Relaxed structures: MgAuF5

In MgAuF5, every Au atom was replaced by Ga, As, In or Sb. Each began in the structure of MgAuF5, and the atoms and the lattice relaxed within its symmetry.

MgAuF5 (P-1), relaxed in r2SCAN (VASP):
{"group": "P-1", "cell": {"a": 3.799, "b": 4.963, "c": 5.387, "alpha": 91.27, "beta": 97.99, "gamma": 109.91}, "sites": [["Au", "1g", 0, 0.5, 0.5], ["F", "1d", 0.5, 0, 0], ["F", "2i", 0.1423, 0.3641, 0.8188], ["F", "2i", 0.1874, 0.2339, 0.3373], ["Mg", "1a", 0, 0, 0]]}

MgAuF5 (P-1), relaxed in HSE06 (VASP):
{"group": "P-1", "cell": {"a": 3.816, "b": 5.128, "c": 5.455, "alpha": 91.83, "beta": 98.46, "gamma": 107.43}, "sites": [["Au", "1g", 0, 0.5, 0.5], ["F", "1d", 0.5, 0, 0], ["F", "2i", 0.1081, 0.3397, 0.8039], ["F", "2i", 0.183, 0.2459, 0.3282], ["Mg", "1a", 0, 0, 0]]}

MgAuF5 (P-1), relaxed in AM05 (SIESTA):
{"group": "P-1", "cell": {"a": 3.832, "b": 4.932, "c": 5.42, "alpha": 90.96, "beta": 97.02, "gamma": 110.42}, "sites": [["Au", "1g", 0, 0.5, 0.5], ["F", "1d", 0.5, 0, 0], ["F", "2i", 0.1592, 0.3826, 0.8229], ["F", "2i", 0.192, 0.228, 0.3464], ["Mg", "1a", 0, 0, 0]]}

MgGaF5 (P-1), unstable to distortion according to a learned potential, relaxed in AM05 (SIESTA):
{"group": "P-1", "cell": {"a": 3.612, "b": 5.093, "c": 5.33, "alpha": 93.18, "beta": 107.87, "gamma": 108.81}, "sites": [["F", "1d", 0.5, 0, 0], ["F", "2i", 0.0623, 0.3402, 0.7925], ["F", "2i", 0.2876, 0.2731, 0.3604], ["Ga", "1g", 0, 0.5, 0.5], ["Mg", "1a", 0, 0, 0]]}

MgAsF5 (started in Immm), unstable to distortion according to a learned potential, relaxed in HSE06 (VASP):
{"group": "P-1", "cell": {"a": 3.676, "b": 5.455, "c": 5.458, "alpha": 92.8, "beta": 109.67, "gamma": 109.68}, "sites": [["As", "1g", 0, 0.5, 0.5], ["F", "1d", 0.5, 0, 0], ["F", "2i", 0.0008, 0.2596, 0.742], ["F", "2i", 0.3119, 0.3114, 0.3125], ["Mg", "1a", 0, 0, 0]]}

MgSbF5 (Immm), unstable to distortion according to a learned potential, relaxed in r2SCAN (VASP):
{"group": "Immm", "cell": {"a": 3.829, "b": 6.555, "c": 8.155}, "sites": [["F", "2b", 0, 0.5, 0.5], ["F", "4g", 0, 0.3058, 0], ["F", "4i", 0, 0, 0.2435], ["Mg", "2a", 0, 0, 0], ["Sb", "2c", 0, 0, 0.5]]}

MgSbF5 (started in Immm), unstable to distortion according to a learned potential, relaxed in HSE06 (VASP):
{"group": "C2/m", "cell": {"a": 10.552, "b": 3.826, "c": 6.655, "beta": 129.11}, "sites": [["F", "2b", 0, 0.5, 0], ["F", "4i", 0.0002, 0, 0.6939], ["F", "4i", 0.2445, 0, 0.2449], ["Mg", "2a", 0, 0, 0], ["Sb", "2d", 0, 0.5, 0.5]]}

MgSbF5 (P-1), held on the lattice of MgAuF5, relaxed in PBEsol (VASP) (doubtful):
{"group": "P-1", "cell": {"a": 3.806, "b": 5.016, "c": 5.415, "alpha": 91.54, "beta": 98.04, "gamma": 108.43}, "sites": [["F", "1d", 0.5, 0, 0], ["F", "2i", 0.1186, 0.3491, 0.8415], ["F", "2i", 0.2927, 0.2323, 0.3616], ["Mg", "1a", 0, 0, 0], ["Sb", "1g", 0, 0.5, 0.5]]}

MgSbF5 (P-1), held on the lattice of MgAuF5, relaxed in HSE06 (VASP):
{"group": "P-1", "cell": {"a": 3.816, "b": 5.128, "c": 5.454, "alpha": 91.86, "beta": 98.5, "gamma": 107.45}, "sites": [["F", "1d", 0.5, 0, 0], ["F", "2i", 0.0974, 0.3316, 0.8315], ["F", "2i", 0.2912, 0.2443, 0.3529], ["Mg", "1a", 0, 0, 0], ["Sb", "1g", 0, 0.5, 0.5]]}

MgSbF5 (P-1), held on the lattice of MgAuF5, relaxed in AM05 (SIESTA):
{"group": "P-1", "cell": {"a": 3.832, "b": 4.934, "c": 5.419, "alpha": 90.96, "beta": 97.03, "gamma": 110.41}, "sites": [["F", "1d", 0.5, 0, 0], ["F", "2i", 0.1518, 0.3717, 0.8516], ["F", "2i", 0.2934, 0.2155, 0.3758], ["Mg", "1a", 0, 0, 0], ["Sb", "1g", 0, 0.5, 0.5]]}
